Relaxed structures: Fm-3m LaSb(100) on Fm-3m Yb(111)

3 cells of LaSb(100) on 5 of Yb(111), with [001] along [1-21]; the film is strained by +0.2% and −3.6% in the plane and +0.6% along its normal. The learned potential PET-MAD placed the film on the substrate, for up to three pairs of terminations. DFT then relaxed up to 6 Å on each side of the interface, with the rest of the substrate held and the rest of the film rigid, and the same atoms of each slab alone.

The interface (12 La, 12 Sb and 20 Yb atoms), relaxed in r2SCAN+rVV10:
44
Lattice="0 6.5518 0 -9.4567 -3.2759 0 0 0 35.84" pbc="T T F"
Yb -7.567 0.013 6.711
Yb -3.784 0.013 6.711
Yb -0.001 0.013 6.711
Yb -5.675 3.289 6.711
Yb -1.893 3.289 6.711
Yb -7.563 -2.18 9.871
Yb -9.455 1.096 9.871
Yb -5.672 1.096 9.871
Yb -1.889 1.096 9.871
Yb -3.781 4.372 9.871
Yb -7.565 2.215 12.819
Yb -5.665 -1.1 12.869
Yb -3.81 2.17 12.922
Yb -0.018 2.18 12.867
Yb -1.866 5.445 12.923
Yb -7.579 0.138 15.776
Yb -3.706 -0.081 15.882
Yb -1.987 3.204 15.907
Yb -9.405 -3.215 15.956
Yb -5.713 3.321 15.964
Sb -7.498 1.798 18.497
Sb -1.198 1.613 18.586
Sb -4.331 4.863 18.577
La -7.491 -1.528 19.02
La -4.349 1.623 19.042
La -1.187 4.912 19.04
Sb -7.493 -1.594 22.14
La -7.492 1.683 22.116
La -1.189 1.667 22.116
La -4.34 4.94 22.113
Sb -4.342 1.666 22.155
Sb -1.186 4.946 22.154
La -7.492 -1.605 25.402
Sb -7.493 1.672 25.376
La -4.34 1.671 25.402
Sb -1.188 1.672 25.376
Sb -4.341 4.948 25.376
La -1.187 4.947 25.402
La -7.491 1.676 28.545
La -1.186 1.676 28.545
La -4.338 4.952 28.545
Sb -7.491 -1.599 28.72
Sb -4.339 1.677 28.72
Sb -1.187 4.953 28.72

The strained slab of Fm-3m LaSb(100) alone (12 La and 12 Sb atoms), relaxed in r2SCAN+rVV10:
24
Lattice="0 6.5518 0 -9.4567 -3.2759 0 0 0 23.04" pbc="T T F"
Sb -7.493 1.687 6.572
Sb -1.189 1.687 6.572
Sb -4.341 4.963 6.572
La -7.493 -1.59 6.689
La -4.341 1.686 6.689
La -1.189 4.962 6.689
Sb -7.495 -1.594 9.893
La -7.495 1.681 9.858
Sb -4.343 1.682 9.893
La -1.191 1.681 9.858
La -4.343 4.958 9.858
Sb -1.191 4.958 9.893
Sb -7.497 1.675 13.138
Sb -1.192 1.675 13.138
Sb -4.344 4.951 13.138
La -7.496 -1.603 13.165
La -4.343 1.673 13.165
La -1.191 4.949 13.165
La -7.495 1.678 16.307
La -1.19 1.678 16.307
La -4.342 4.954 16.307
Sb -7.495 -1.597 16.482
Sb -4.343 1.679 16.482
Sb -1.19 4.955 16.482
